Relaxed structures from a DFT study of In on Si's site at the coherent twin boundary on (111) in Si (Fd-3m)

They can include metastable forms, forms that only their symmetry keeps from distorting, and reference structures, such as a clean host or a free molecule. Many lattices were held, and may come from another functional. Learned potentials proposed many of the starting structures, and made any amorphous part.

A periodic cell with the fault and a point defect at one site (1 In and 287 Si atoms), relaxed in r2SCAN:
288
Lattice="11.54 -6.6626 0 0 13.3252 0 0 0 37.7229" pbc="T T T"
Si 5.759 -3.324 2.318
Si 9.616 -3.332 2.33
Si 0 0 2.339
Si 3.846 0.002 2.33
Si 7.693 0.001 2.334
Si 1.924 3.331 2.33
Si 5.781 3.338 2.318
Si 9.618 3.332 2.331
Si 0 6.65 2.318
Si 3.847 6.663 2.334
Si 7.694 6.664 2.331
Si 1.922 9.994 2.331
Si 7.679 -4.433 3.094
Si 1.924 -1.11 3.124
Si 5.768 -1.108 3.117
Si 9.616 -1.112 3.117
Si 0 2.222 3.124
Si 3.861 2.23 3.094
Si 7.696 2.222 3.117
Si 1.924 5.55 3.117
Si 5.772 5.554 3.117
Si 9.616 5.552 3.124
Si 0 8.867 3.094
Si 3.844 8.885 3.117
Si 7.677 -4.432 5.439
Si 3.864 2.231 5.439
Si 0 8.865 5.439
Si 1.923 -1.11 5.48
Si 5.769 -1.108 5.473
Si 9.616 -1.112 5.473
Si 0 2.221 5.48
Si 7.696 2.222 5.473
Si 1.924 5.551 5.473
Si 5.771 5.555 5.473
Si 9.617 5.553 5.48
Si 3.844 8.884 5.473
Si 9.587 -5.535 6.233
Si 1.953 1.128 6.233
Si 0 11.071 6.233
Si 3.847 -2.22 6.263
Si 7.69 -2.221 6.258
Si 5.771 1.114 6.258
Si 9.618 1.108 6.258
Si 0 4.442 6.263
Si 3.85 4.442 6.258
Si 7.693 4.442 6.264
Si 1.922 7.771 6.258
Si 5.769 7.776 6.258
Si 9.485 -5.476 8.555
Si 3.837 -2.215 8.618
Si 7.674 -2.202 8.614
Si 5.796 1.118 8.614
Si 9.61 1.085 8.614
Si 2.055 1.187 8.555
Si 0 4.431 8.618
Si 7.703 4.447 8.618
Si 3.866 4.461 8.614
Si 1.93 7.747 8.614
Si 5.744 7.78 8.614
Si 0 10.953 8.555
Si 5.763 -3.327 9.407
Si 9.587 -3.307 9.404
In 0 0 9.428
Si 3.882 0.013 9.404
Si 7.693 0 9.41
Si 5.778 3.336 9.407
Si 9.611 3.294 9.404
Si 1.952 3.356 9.404
Si 0 6.654 9.407
Si 3.847 6.663 9.41
Si 7.658 6.676 9.404
Si 1.929 9.957 9.404
Si 5.768 -3.33 11.781
Si 9.615 -3.34 11.779
Si 3.84 0.006 11.78
Si 7.693 0 11.783
Si 1.925 3.323 11.779
Si 5.772 3.333 11.781
Si 9.625 3.334 11.78
Si 0 6.661 11.781
Si 3.847 6.663 11.783
Si 7.7 6.669 11.779
Si 1.915 9.997 11.779
Si 0 0 11.951
Si 9.606 -5.546 12.621
Si 3.843 -2.219 12.567
Si 7.695 -2.223 12.573
Si 1.934 1.117 12.621
Si 5.767 1.11 12.573
Si 9.618 1.113 12.573
Si 0 4.438 12.567
Si 3.845 4.439 12.573
Si 7.697 4.444 12.567
Si 1.922 7.776 12.573
Si 5.773 7.773 12.573
Si 0 11.092 12.621
Si 3.844 -2.219 14.923
Si 7.69 -2.221 14.928
Si 5.771 1.113 14.928
Si 9.618 1.108 14.928
Si 0 4.439 14.923
Si 3.85 4.442 14.928
Si 7.696 4.443 14.923
Si 1.922 7.771 14.928
Si 5.769 7.776 14.928
Si 9.595 -5.539 14.958
Si 1.946 1.123 14.959
Si 0 11.079 14.959
Si 7.679 -4.433 15.738
Si 1.923 -1.11 15.716
Si 5.768 -1.109 15.71
Si 9.617 -1.113 15.71
Si 0 2.221 15.716
Si 3.861 2.23 15.738
Si 7.696 2.222 15.71
Si 1.924 5.55 15.71
Si 5.772 5.554 15.71
Si 9.617 5.552 15.716
Si 0 8.867 15.738
Si 3.844 8.885 15.71
Si 7.684 -4.436 18.085
Si 1.925 -1.111 18.069
Si 5.769 -1.109 18.066
Si 9.617 -1.112 18.066
Si 0 2.223 18.069
Si 3.857 2.227 18.085
Si 7.695 2.222 18.067
Si 1.923 5.551 18.066
Si 5.771 5.553 18.067
Si 9.615 5.551 18.069
Si 0 8.873 18.085
Si 3.845 8.885 18.067
Si 5.763 -3.327 18.862
Si 9.616 -3.331 18.855
Si 0 0 18.851
Si 3.848 0.001 18.855
Si 7.693 0 18.85
Si 1.924 3.332 18.855
Si 5.778 3.336 18.862
Si 9.617 3.331 18.855
Si 0 6.654 18.862
Si 3.847 6.663 18.85
Si 7.692 6.664 18.855
Si 1.923 9.993 18.855
Si 5.766 -3.329 21.214
Si 9.617 -3.33 21.209
Si 0 0 21.205
Si 3.847 0 21.209
Si 7.693 0 21.205
Si 1.923 3.332 21.209
Si 5.774 3.334 21.214
Si 9.616 3.331 21.209
Si 0 6.658 21.214
Si 3.847 6.663 21.205
Si 7.693 6.663 21.209
Si 1.924 9.994 21.209
Si 9.617 -5.552 21.991
Si 3.844 -2.219 21.997
Si 7.693 -2.22 21.992
Si 1.923 1.111 21.991
Si 5.771 1.111 21.992
Si 9.616 1.11 21.992
Si 0 4.439 21.997
Si 3.847 4.443 21.992
Si 7.696 4.443 21.997
Si 1.924 7.773 21.992
Si 5.769 7.774 21.992
Si 0 11.105 21.991
Si 9.617 -5.552 24.345
Si 3.845 -2.22 24.349
Si 7.693 -2.22 24.345
Si 1.923 1.11 24.345
Si 5.77 1.11 24.345
Si 9.616 1.11 24.345
Si 0 4.441 24.349
Si 3.846 4.442 24.346
Si 7.694 4.442 24.349
Si 1.923 7.773 24.345
Si 5.769 7.773 24.346
Si 0 11.105 24.345
Si 7.693 -4.442 25.128
Si 1.922 -1.11 25.13
Si 5.77 -1.11 25.13
Si 9.616 -1.11 25.13
Si 0 2.22 25.13
Si 3.846 2.221 25.128
Si 7.693 2.221 25.129
Si 1.923 5.552 25.13
Si 5.77 5.552 25.13
Si 9.617 5.553 25.13
Si 0 8.884 25.128
Si 3.846 8.883 25.13
Si 7.693 -4.442 27.48
Si 1.922 -1.11 27.481
Si 5.77 -1.111 27.481
Si 9.616 -1.111 27.481
Si 0 2.22 27.481
Si 3.846 2.221 27.48
Si 7.693 2.221 27.481
Si 1.923 5.552 27.481
Si 5.77 5.552 27.481
Si 9.617 5.552 27.481
Si 0 8.883 27.48
Si 3.846 8.883 27.481
Si 5.77 -3.332 28.268
Si 9.616 -3.332 28.268
Si 0 0 28.268
Si 3.846 0 28.268
Si 7.693 0 28.267
Si 1.923 3.331 28.268
Si 5.769 3.331 28.268
Si 9.616 3.331 28.268
Si 0 6.663 28.268
Si 3.846 6.662 28.267
Si 7.693 6.663 28.268
Si 1.923 9.994 28.268
Si 5.77 -3.332 30.64
Si 9.616 -3.332 30.64
Si -0.001 0 30.639
Si 3.846 0 30.64
Si 7.693 0 30.639
Si 1.923 3.331 30.64
Si 5.769 3.331 30.64
Si 9.616 3.331 30.64
Si -0.001 6.663 30.64
Si 3.846 6.662 30.639
Si 7.693 6.662 30.64
Si 1.923 9.993 30.64
Si 7.693 -4.442 31.428
Si 1.922 -1.111 31.426
Si 5.77 -1.111 31.426
Si 9.616 -1.111 31.426
Si -0.001 2.22 31.426
Si 3.846 2.22 31.428
Si 7.693 2.22 31.426
Si 1.923 5.552 31.426
Si 5.769 5.552 31.426
Si 9.617 5.552 31.426
Si -0.001 8.884 31.428
Si 3.846 8.883 31.426
Si 7.693 -4.442 33.78
Si 1.921 -1.11 33.777
Si 5.77 -1.111 33.778
Si 9.616 -1.11 33.778
Si 0 2.219 33.777
Si 3.846 2.221 33.78
Si 7.693 2.221 33.778
Si 1.923 5.552 33.778
Si 5.769 5.552 33.778
Si 9.618 5.553 33.777
Si 0 8.884 33.78
Si 3.846 8.883 33.778
Si 9.617 -5.553 34.563
Si 3.845 -2.22 34.557
Si 7.693 -2.221 34.562
Si 1.922 1.11 34.563
Si 5.77 1.11 34.562
Si 9.616 1.11 34.562
Si 0 4.44 34.557
Si 3.846 4.442 34.562
Si 7.694 4.442 34.557
Si 1.923 7.773 34.562
Si 5.769 7.772 34.562
Si 0 11.105 34.564
Si 9.617 -5.552 36.918
Si 3.842 -2.218 36.908
Si 7.693 -2.22 36.916
Si 1.922 1.11 36.918
Si 5.77 1.111 36.916
Si 9.616 1.11 36.916
Si 0 4.437 36.908
Si 3.847 4.442 36.916
Si 7.697 4.444 36.908
Si 1.923 7.773 36.916
Si 5.769 7.774 36.916
Si 0 11.105 36.918
Si 5.764 -3.328 37.691
Si 9.617 -3.331 37.699
Si 0 0 37.706
Si 3.846 0 37.699
Si 7.693 0 37.702
Si 1.922 3.332 37.699
Si 5.776 3.335 37.691
Si 9.616 3.332 37.7
Si 0 6.656 37.691
Si 3.847 6.663 37.702
Si 7.693 6.662 37.699
Si 1.924 9.994 37.7

A periodic cell with the fault and a point defect at one site (1 In and 287 Si atoms), relaxed in r2SCAN:
288
Lattice="11.54 -6.6626 0 0 13.3252 0 0 0 37.7229" pbc="T T T"
Si 5.769 -3.332 2.335
Si 9.602 -3.324 2.307
Si -0.001 -0.001 2.331
Si 3.847 -0.001 2.331
Si 7.692 0.001 2.335
Si 1.923 3.331 2.331
Si 5.784 3.339 2.307
Si 9.618 3.331 2.335
Si -0.001 6.661 2.335
Si 3.847 6.661 2.335
Si 7.694 6.663 2.335
Si 1.923 9.977 2.307
Si 7.693 -4.44 3.118
Si 11.517 -4.429 3.088
Si 5.77 -1.111 3.121
Si 9.615 -1.112 3.118
Si 3.869 2.233 3.088
Si 7.693 2.222 3.118
Si 1.923 5.551 3.121
Si 5.771 5.55 3.118
Si 9.617 5.552 3.121
Si 0.002 8.882 3.118
Si 3.845 8.882 3.118
Si 1.923 12.188 3.088
Si 11.528 -4.436 5.429
Si 3.858 2.227 5.429
Si 1.923 12.199 5.429
Si 7.699 -4.445 5.475
Si 5.772 -1.113 5.478
Si 9.622 -1.115 5.475
Si 7.687 2.217 5.475
Si 5.765 5.548 5.475
Si 9.614 5.55 5.478
Si 1.923 5.554 5.478
Si 0 8.888 5.475
Si 3.846 8.888 5.475
Si 1.923 1.109 6.09
Si 9.624 -5.555 6.264
Si 3.845 -2.215 6.264
Si 7.698 -2.224 6.264
Si 5.763 1.108 6.264
Si 9.616 1.109 6.255
Si 0.005 4.435 6.264
Si 3.842 4.435 6.264
Si 7.689 4.438 6.264
Si 1.923 7.777 6.264
Si 5.77 7.772 6.255
Si 0.002 11.11 6.264
Si 7.7 -2.226 8.62
Si 11.531 -2.188 8.623
In 1.923 1.109 8.599
Si 5.803 1.1 8.623
Si 9.617 1.109 8.608
Si 7.687 4.437 8.62
Si 11.515 4.416 8.623
Si 3.855 4.474 8.623
Si 1.923 7.779 8.62
Si 5.77 7.771 8.608
Si 9.583 7.762 8.623
Si 3.872 11.079 8.623
Si 9.624 -3.337 9.414
Si 7.72 -0.005 9.407
Si 11.53 0.024 9.407
Si 5.763 3.326 9.414
Si 9.6 3.309 9.407
Si 3.856 6.686 9.407
Si 7.667 6.657 9.407
Si 1.923 10.001 9.414
Si 5.787 9.971 9.407
Si 3.982 -0.079 9.476
Si 1.923 3.486 9.476
Si 11.405 6.583 9.476
Si 9.62 -3.335 11.788
Si 3.874 -0.017 11.813
Si 7.697 -0.002 11.781
Si 5.767 3.328 11.789
Si 9.614 3.328 11.78
Si 1.923 3.362 11.813
Si 11.513 6.645 11.813
Si -0.001 6.665 11.781
Si 3.848 6.665 11.781
Si 7.69 6.661 11.781
Si 1.923 9.997 11.788
Si 5.772 9.99 11.781
Si 7.695 -2.223 12.574
Si 11.533 -2.213 12.594
Si 1.923 1.109 12.553
Si 5.781 1.111 12.595
Si 9.617 1.109 12.577
Si 3.854 4.449 12.594
Si 7.692 4.439 12.574
Si 11.536 4.43 12.594
Si 1.923 7.774 12.574
Si 5.77 7.772 12.577
Si 9.606 7.773 12.594
Si 3.851 11.093 12.594
Si 9.609 -5.549 14.941
Si 7.692 -2.221 14.929
Si 11.532 -2.217 14.941
Si 1.923 1.11 14.91
Si 5.778 1.114 14.941
Si 9.617 1.11 14.931
Si 3.854 4.445 14.941
Si 7.694 4.442 14.929
Si 1.923 7.771 14.929
Si 5.77 7.772 14.931
Si 0 11.095 14.941
Si 3.847 11.095 14.941
Si 7.688 -4.439 15.722
Si 1.923 -1.109 15.711
Si 5.77 -1.111 15.716
Si 9.611 -1.109 15.722
Si 0.002 2.219 15.711
Si 3.845 2.219 15.711
Si 7.698 2.223 15.722
Si 1.923 5.552 15.716
Si 5.775 5.554 15.722
Si 9.616 5.551 15.716
Si 0 8.876 15.722
Si 3.846 8.877 15.722
Si 7.69 -4.44 18.074
Si 1.923 -1.109 18.066
Si 5.77 -1.111 18.07
Si 9.613 -1.109 18.074
Si 0.001 2.22 18.066
Si 3.846 2.22 18.066
Si 7.696 2.223 18.074
Si 1.923 5.552 18.07
Si 5.773 5.553 18.074
Si 9.617 5.552 18.07
Si 0 8.88 18.074
Si 3.846 8.88 18.074
Si 5.768 -3.331 18.857
Si 9.617 -3.332 18.853
Si 0 0 18.853
Si 3.846 0 18.853
Si 7.691 0.001 18.857
Si 1.923 3.331 18.853
Si 5.769 3.331 18.853
Si 9.619 3.332 18.857
Si 0 6.66 18.857
Si 3.847 6.66 18.857
Si 7.695 6.664 18.857
Si 1.923 9.994 18.852
Si 5.769 -3.33 21.21
Si 9.617 -3.331 21.207
Si 0 0.001 21.207
Si 3.846 0.001 21.207
Si 7.692 0.001 21.21
Si 1.923 3.332 21.207
Si 5.769 3.332 21.207
Si 9.618 3.333 21.21
Si 0 6.662 21.21
Si 3.847 6.662 21.21
Si 7.694 6.664 21.21
Si 1.923 9.995 21.207
Si 9.618 -5.551 21.992
Si 3.846 -2.22 21.992
Si 7.694 -2.22 21.991
Si 1.923 1.111 21.991
Si 5.769 1.111 21.992
Si 9.617 1.111 21.992
Si 0 4.441 21.992
Si 3.846 4.441 21.992
Si 7.693 4.442 21.991
Si 1.923 7.774 21.991
Si 5.77 7.774 21.992
Si 0.001 11.106 21.992
Si 9.617 -5.551 24.345
Si 3.846 -2.219 24.345
Si 7.693 -2.22 24.345
Si 1.923 1.112 24.345
Si 5.769 1.112 24.345
Si 9.617 1.112 24.345
Si 0 4.442 24.345
Si 3.846 4.442 24.345
Si 7.693 4.443 24.345
Si 1.923 7.775 24.345
Si 5.77 7.774 24.345
Si 0 11.106 24.345
Si 7.694 -4.441 25.128
Si 1.923 -1.109 25.128
Si 5.77 -1.109 25.128
Si 9.617 -1.109 25.128
Si 0 2.222 25.128
Si 3.846 2.222 25.128
Si 7.693 2.222 25.128
Si 1.923 5.554 25.128
Si 5.77 5.553 25.128
Si 9.616 5.553 25.128
Si 0 8.885 25.128
Si 3.846 8.885 25.128
Si 7.694 -4.44 27.479
Si 1.923 -1.109 27.479
Si 5.77 -1.109 27.479
Si 9.617 -1.109 27.479
Si 0 2.222 27.48
Si 3.847 2.222 27.48
Si 7.693 2.222 27.479
Si 1.923 5.554 27.479
Si 5.77 5.553 27.479
Si 9.617 5.554 27.479
Si 0 8.885 27.479
Si 3.846 8.885 27.479
Si 5.77 -3.33 28.266
Si 9.617 -3.33 28.267
Si 0 0.002 28.266
Si 3.846 0.002 28.266
Si 7.693 0.002 28.266
Si 1.923 3.333 28.266
Si 5.77 3.333 28.267
Si 9.616 3.333 28.266
Si 0 6.664 28.266
Si 3.847 6.664 28.266
Si 7.693 6.664 28.266
Si 1.923 9.996 28.267
Si 5.77 -3.33 30.638
Si 9.617 -3.33 30.639
Si 0.001 0.002 30.638
Si 3.846 0.002 30.638
Si 7.693 0.002 30.638
Si 1.923 3.332 30.638
Si 5.77 3.333 30.64
Si 9.617 3.333 30.638
Si 0 6.664 30.638
Si 3.847 6.664 30.638
Si 7.693 6.664 30.638
Si 1.923 9.996 30.639
Si 7.693 -4.44 31.426
Si 1.923 -1.109 31.427
Si 5.769 -1.108 31.422
Si 9.617 -1.108 31.426
Si 0 2.222 31.427
Si 3.846 2.222 31.427
Si 7.694 2.222 31.426
Si 1.923 5.553 31.422
Si 5.77 5.554 31.426
Si 9.617 5.554 31.422
Si 0 8.885 31.426
Si 3.847 8.885 31.425
Si 7.692 -4.44 33.777
Si 1.923 -1.109 33.779
Si 5.767 -1.108 33.772
Si 9.616 -1.109 33.777
Si 0 2.222 33.779
Si 3.846 2.222 33.779
Si 7.694 2.222 33.777
Si 1.923 5.55 33.772
Si 5.771 5.554 33.777
Si 9.619 5.555 33.772
Si 0 8.884 33.777
Si 3.847 8.884 33.777
Si 9.616 -5.551 34.56
Si 3.847 -2.22 34.56
Si 7.689 -2.217 34.555
Si 1.923 1.111 34.564
Si 5.771 1.111 34.56
Si 9.617 1.112 34.563
Si 0 4.444 34.56
Si 3.847 4.444 34.56
Si 7.697 4.445 34.555
Si 1.923 7.769 34.555
Si 5.77 7.774 34.563
Si -0.001 11.105 34.56
Si 9.616 -5.552 36.913
Si 3.847 -2.222 36.913
Si 7.686 -2.216 36.906
Si 1.923 1.111 36.919
Si 5.771 1.111 36.913
Si 9.617 1.111 36.918
Si -0.001 4.443 36.913
Si 3.847 4.443 36.913
Si 7.701 4.446 36.906
Si 1.923 7.765 36.906
Si 5.77 7.773 36.917
Si 0 11.104 36.913
Si 5.769 -3.331 37.701
Si 9.607 -3.326 37.683
Si 3.849 -0.001 37.7
Si 7.692 0.001 37.702
Si 1.923 3.334 37.7
Si 5.779 3.337 37.683
Si 9.617 3.332 37.702
Si 0 6.662 37.702
Si 3.847 6.662 37.701
Si 7.694 6.663 37.702
Si 11.538 6.662 37.7
Si 1.923 9.983 37.683

A periodic cell with the fault and a point defect at one site (1 In and 287 Si atoms), relaxed in r2SCAN:
288
Lattice="11.54 -6.6626 0 0 13.3252 0 0 0 37.7229" pbc="T T T"
Si 9.598 -3.321 2.297
Si 0 0.001 2.339
Si 3.846 0.001 2.339
Si 7.692 0.002 2.334
Si 11.538 -0.002 2.334
Si 1.923 3.331 2.339
Si 5.788 3.342 2.297
Si 9.619 3.331 2.334
Si 3.848 6.661 2.334
Si 7.694 6.665 2.334
Si 1.923 9.973 2.297
Si 5.767 9.994 2.334
Si 7.692 -4.439 3.12
Si 11.508 -4.423 3.09
Si 5.77 -1.11 3.123
Si 9.613 -1.111 3.12
Si 3.878 2.239 3.09
Si 7.694 2.224 3.12
Si 1.923 5.553 3.123
Si 5.773 5.552 3.12
Si 9.616 5.552 3.123
Si 0.002 8.881 3.12
Si 3.844 8.881 3.12
Si 1.923 12.179 3.09
Si 11.405 -4.364 5.413
Si 3.98 2.298 5.413
Si 1.923 12.06 5.413
Si 5.762 -1.106 5.479
Si 9.599 -1.092 5.478
Si 7.717 2.228 5.478
Si 11.533 2.197 5.478
Si 1.923 5.544 5.479
Si 5.787 5.571 5.478
Si 9.623 5.557 5.479
Si 3.853 8.859 5.478
Si 7.668 8.89 5.478
Si 7.687 -2.217 6.265
Si 11.513 -2.196 6.261
In 1.923 1.111 6.26
Si 5.804 1.121 6.261
Si 9.616 1.111 6.265
Si 7.699 4.446 6.265
Si 11.531 4.407 6.261
Si 3.872 4.467 6.261
Si 1.923 7.766 6.265
Si 5.77 7.773 6.265
Si 9.582 7.784 6.261
Si 3.855 11.07 6.261
Si 9.624 -5.549 8.62
Si 3.84 -2.215 8.62
Si 7.689 -2.218 8.621
Si 5.761 1.113 8.62
Si 9.616 1.111 8.619
Si 0.001 4.434 8.62
Si 3.844 4.434 8.62
Si 7.697 4.444 8.621
Si 1.923 7.769 8.621
Si 5.769 7.773 8.619
Si 0.006 11.11 8.62
Si 1.923 1.111 8.769
Si 9.614 -3.33 9.413
Si 7.688 0.005 9.409
Si 11.538 -0.006 9.41
Si 5.772 3.333 9.413
Si 9.622 3.333 9.409
Si 3.848 6.657 9.409
Si 7.697 6.667 9.409
Si 1.923 9.992 9.413
Si 5.764 9.996 9.409
Si 3.855 -0.005 9.455
Si 1.923 3.341 9.455
Si 11.531 6.658 9.455
Si 5.769 -3.332 11.785
Si 9.617 -3.332 11.788
Si 3.864 -0.01 11.816
Si 7.693 0 11.784
Si 5.768 3.331 11.788
Si 9.616 3.331 11.784
Si 1.923 3.352 11.816
Si -0.001 6.663 11.785
Si 3.847 6.663 11.784
Si 7.693 6.663 11.785
Si 11.522 6.653 11.816
Si 1.923 9.995 11.788
Si 7.693 -2.221 12.574
Si 11.533 -2.215 12.59
Si 1.923 1.111 12.572
Si 5.778 1.113 12.59
Si 9.616 1.111 12.574
Si 3.852 4.448 12.59
Si 7.692 4.442 12.574
Si 11.537 4.434 12.59
Si 1.923 7.774 12.574
Si 5.77 7.773 12.574
Si 9.608 7.775 12.59
Si 3.848 11.096 12.59
Si 9.611 -5.549 14.938
Si 7.692 -2.22 14.928
Si 11.534 -2.218 14.938
Si 1.923 1.11 14.924
Si 5.775 1.114 14.938
Si 9.616 1.11 14.928
Si 3.852 4.444 14.938
Si 7.694 4.442 14.928
Si 1.923 7.772 14.928
Si 5.77 7.773 14.928
Si 0 11.098 14.938
Si 3.846 11.098 14.938
Si 7.689 -4.439 15.718
Si 1.923 -1.11 15.714
Si 5.77 -1.11 15.714
Si 9.612 -1.108 15.718
Si 0 2.221 15.714
Si 3.846 2.221 15.714
Si 7.697 2.223 15.718
Si 1.923 5.552 15.714
Si 5.774 5.554 15.718
Si 9.617 5.552 15.714
Si 0 8.879 15.718
Si 3.846 8.879 15.718
Si 7.691 -4.44 18.071
Si 1.923 -1.111 18.068
Si 5.77 -1.111 18.068
Si 9.614 -1.109 18.071
Si 0 2.221 18.068
Si 3.846 2.221 18.068
Si 7.695 2.222 18.071
Si 1.923 5.552 18.068
Si 5.772 5.553 18.071
Si 9.617 5.552 18.068
Si 0 8.88 18.071
Si 3.846 8.88 18.071
Si 5.768 -3.331 18.855
Si 9.616 -3.331 18.852
Si 0 0 18.852
Si 3.846 0 18.852
Si 7.692 0.001 18.854
Si 1.923 3.331 18.852
Si 5.77 3.331 18.852
Si 9.618 3.332 18.854
Si -0.001 6.661 18.855
Si 3.847 6.661 18.854
Si 7.695 6.664 18.854
Si 1.923 9.993 18.852
Si 5.769 -3.332 21.207
Si 9.617 -3.332 21.206
Si 0 -0.001 21.206
Si 3.847 -0.001 21.206
Si 7.693 0 21.207
Si 1.923 3.331 21.206
Si 5.77 3.331 21.206
Si 9.617 3.331 21.207
Si 0 6.661 21.208
Si 3.847 6.661 21.207
Si 7.694 6.662 21.207
Si 1.923 9.993 21.206
Si 9.617 -5.552 21.99
Si 3.846 -2.221 21.991
Si 7.693 -2.221 21.99
Si 1.923 1.11 21.99
Si 5.77 1.11 21.991
Si 9.617 1.11 21.99
Si 0 4.441 21.991
Si 3.847 4.441 21.991
Si 7.694 4.441 21.99
Si 1.923 7.772 21.99
Si 5.77 7.772 21.99
Si 0 11.104 21.99
Si 9.617 -5.553 24.344
Si 3.847 -2.221 24.344
Si 7.694 -2.222 24.343
Si 1.924 1.11 24.344
Si 5.77 1.11 24.344
Si 9.617 1.11 24.344
Si 0 4.441 24.344
Si 3.847 4.441 24.344
Si 7.694 4.441 24.343
Si 1.924 7.772 24.343
Si 5.77 7.772 24.344
Si 0.001 11.104 24.343
Si 7.694 -4.443 25.126
Si 1.924 -1.111 25.127
Si 5.77 -1.111 25.127
Si 9.617 -1.111 25.126
Si 0 2.22 25.127
Si 3.847 2.22 25.127
Si 7.694 2.22 25.126
Si 1.924 5.552 25.127
Si 5.77 5.551 25.126
Si 9.617 5.551 25.127
Si 0 8.883 25.126
Si 3.847 8.883 25.126
Si 7.694 -4.443 27.478
Si 1.924 -1.111 27.478
Si 5.77 -1.111 27.478
Si 9.617 -1.112 27.478
Si 0.001 2.22 27.478
Si 3.847 2.22 27.478
Si 7.693 2.22 27.478
Si 1.924 5.551 27.478
Si 5.77 5.551 27.478
Si 9.617 5.551 27.478
Si 0.001 8.883 27.478
Si 3.847 8.883 27.478
Si 5.771 -3.332 28.265
Si 9.617 -3.332 28.266
Si 0.001 -0.001 28.265
Si 3.847 -0.001 28.265
Si 7.694 -0.001 28.264
Si 1.924 3.33 28.265
Si 5.77 3.33 28.266
Si 9.617 3.33 28.265
Si 0 6.662 28.265
Si 3.847 6.662 28.264
Si 7.694 6.662 28.264
Si 1.924 9.993 28.266
Si 5.771 -3.332 30.636
Si 9.618 -3.332 30.639
Si 0.002 0 30.636
Si 3.846 0 30.636
Si 7.694 -0.001 30.636
Si 1.924 3.329 30.636
Si 5.77 3.33 30.639
Si 9.617 3.33 30.636
Si 0 6.662 30.636
Si 3.847 6.662 30.636
Si 7.694 6.662 30.636
Si 1.924 9.994 30.638
Si 7.694 -4.443 31.425
Si 1.924 -1.111 31.426
Si 5.769 -1.11 31.42
Si 9.618 -1.111 31.425
Si 0.001 2.22 31.426
Si 3.847 2.22 31.426
Si 7.694 2.22 31.425
Si 1.924 5.55 31.42
Si 5.77 5.552 31.425
Si 9.619 5.552 31.42
Si 0 8.883 31.425
Si 3.848 8.883 31.425
Si 7.693 -4.442 33.776
Si 1.923 -1.11 33.779
Si 5.766 -1.109 33.769
Si 9.616 -1.111 33.776
Si 0.001 2.22 33.779
Si 3.846 2.22 33.779
Si 7.694 2.221 33.776
Si 1.924 5.547 33.769
Si 5.771 5.552 33.776
Si 9.621 5.554 33.769
Si 0 8.882 33.776
Si 3.847 8.882 33.776
Si 9.617 -5.553 34.559
Si 3.848 -2.221 34.559
Si 7.687 -2.218 34.551
Si 1.924 1.11 34.566
Si 5.77 1.109 34.559
Si 9.617 1.11 34.562
Si 0.001 4.442 34.559
Si 3.847 4.442 34.559
Si 7.7 4.445 34.551
Si 1.924 7.765 34.551
Si 5.77 7.773 34.562
Si 0 11.104 34.559
Si 9.617 -5.551 36.913
Si 3.845 -2.221 36.913
Si 7.681 -2.214 36.9
Si 1.923 1.11 36.922
Si 5.769 1.112 36.913
Si 9.617 1.11 36.916
Si -0.001 4.441 36.913
Si 3.847 4.441 36.913
Si 7.705 4.449 36.901
Si 1.923 7.759 36.901
Si 5.77 7.773 36.916
Si 0.001 11.104 36.913
Si 5.767 -3.331 37.701
Si 9.601 -3.323 37.676
Si 3.848 -0.001 37.706
Si 7.691 0.002 37.701
Si 1.923 3.332 37.706
Si 5.785 3.34 37.675
Si 9.619 3.332 37.701
Si -0.001 6.66 37.701
Si 3.847 6.66 37.701
Si 7.695 6.664 37.701
Si 1.923 9.976 37.676
Si -0.001 13.324 37.706
